Relaxed structures from a DFT study of the intrinsic stacking fault on (111) in GaP (F-43m)

They can include metastable forms and reference structures, such as a clean host or a free molecule. Learned potentials proposed many of the starting structures, and made any amorphous part.

The alloy (72 Ga and 72 P atoms), relaxed in r2SCAN:
144
Lattice="11.5657 -6.6775 0 0 13.3549 0 -1.9276 1.1129 18.9191" pbc="T T T"
Ga 7.711 -4.451 0.403
Ga 1.928 -1.113 0.403
Ga 5.783 -1.113 0.403
Ga 9.638 -1.113 0.403
Ga 0 2.226 0.403
Ga 3.856 2.226 0.403
Ga 7.711 2.226 0.403
Ga 1.928 5.565 0.403
Ga 5.783 5.565 0.403
Ga 9.638 5.565 0.403
Ga 0 8.903 0.403
Ga 3.856 8.903 0.403
P 7.71 -4.452 2.774
P 1.927 -1.113 2.774
P 5.782 -1.113 2.774
P 9.638 -1.113 2.774
P 0 2.226 2.774
P 3.855 2.226 2.774
P 7.71 2.226 2.774
P 1.927 5.565 2.774
P 5.782 5.565 2.774
P 9.638 5.565 2.774
P 0 8.903 2.774
P 3.855 8.903 2.774
Ga 5.782 -3.339 3.563
Ga 9.638 -3.339 3.563
Ga -0.001 0 3.563
Ga 3.855 0 3.563
Ga 7.71 0 3.563
Ga 1.927 3.339 3.563
Ga 5.782 3.339 3.563
Ga 9.638 3.339 3.563
Ga -0.001 6.677 3.563
Ga 3.855 6.677 3.563
Ga 7.71 6.677 3.563
Ga 1.927 10.016 3.563
P 5.782 -3.339 5.923
P 9.638 -3.339 5.923
P 0 0 5.923
P 3.855 0 5.923
P 7.71 0 5.923
P 1.927 3.339 5.923
P 5.782 3.339 5.923
P 9.638 3.339 5.923
P 0 6.678 5.923
P 3.855 6.678 5.923
P 7.71 6.678 5.923
P 1.927 10.016 5.923
Ga 9.638 -5.565 6.709
Ga 3.855 -2.226 6.709
Ga 7.71 -2.226 6.709
Ga 1.927 1.113 6.709
Ga 5.783 1.113 6.709
Ga 9.638 1.113 6.709
Ga 0 4.452 6.709
Ga 3.855 4.452 6.709
Ga 7.71 4.452 6.709
Ga 1.927 7.79 6.709
Ga 5.783 7.79 6.709
Ga 0 11.129 6.709
P 9.639 -5.565 9.069
P 3.857 -2.227 9.069
P 7.712 -2.227 9.069
P 1.929 1.112 9.069
P 5.784 1.112 9.069
P 9.639 1.112 9.069
P 0.001 4.451 9.069
P 3.857 4.451 9.069
P 7.712 4.451 9.069
P 1.929 7.79 9.069
P 5.784 7.79 9.069
P 0.001 11.128 9.069
Ga 7.711 -4.452 9.856
Ga 1.928 -1.113 9.856
Ga 5.784 -1.113 9.856
Ga 9.639 -1.113 9.856
Ga 0.001 2.225 9.856
Ga 3.856 2.225 9.856
Ga 7.711 2.225 9.856
Ga 1.928 5.564 9.856
Ga 5.784 5.564 9.856
Ga 9.639 5.564 9.856
Ga 0.001 8.903 9.856
Ga 3.856 8.903 9.856
P 7.709 -4.451 12.216
P 1.927 -1.112 12.216
P 5.782 -1.112 12.216
P 9.637 -1.112 12.216
P -0.001 2.227 12.216
P 3.854 2.227 12.216
P 7.709 2.227 12.216
P 1.927 5.565 12.216
P 5.782 5.565 12.216
P 9.637 5.565 12.216
P -0.001 8.904 12.216
P 3.854 8.904 12.216
Ga 5.782 -3.338 13.003
Ga 9.637 -3.338 13.003
Ga -0.001 0 13.003
Ga 3.854 0 13.003
Ga 7.71 0 13.003
Ga 1.927 3.339 13.003
Ga 5.782 3.339 13.003
Ga 9.637 3.339 13.003
Ga -0.001 6.678 13.003
Ga 3.854 6.678 13.003
Ga 7.71 6.678 13.003
Ga 1.927 10.017 13.003
P 5.783 -3.339 15.363
P 9.639 -3.339 15.363
P 0 0 15.363
P 3.856 0 15.363
P 7.711 0 15.363
P 1.928 3.339 15.363
P 5.783 3.339 15.363
P 9.639 3.339 15.363
P 0 6.677 15.363
P 3.856 6.677 15.363
P 7.711 6.677 15.363
P 1.928 10.016 15.363
Ga 9.638 -5.565 16.155
Ga 3.855 -2.226 16.155
Ga 7.711 -2.226 16.155
Ga 1.928 1.113 16.155
Ga 5.783 1.113 16.155
Ga 9.638 1.113 16.155
Ga 0 4.451 16.155
Ga 3.855 4.451 16.155
Ga 7.711 4.451 16.155
Ga 1.928 7.79 16.155
Ga 5.783 7.79 16.155
Ga 0 11.129 16.155
P 9.638 -5.565 18.527
P 3.855 -2.226 18.527
P 7.711 -2.226 18.527
P 1.928 1.113 18.527
P 5.783 1.113 18.527
P 9.638 1.113 18.527
P 0 4.452 18.527
P 3.855 4.452 18.527
P 7.711 4.452 18.527
P 1.928 7.79 18.527
P 5.783 7.79 18.527
P 0 11.129 18.527
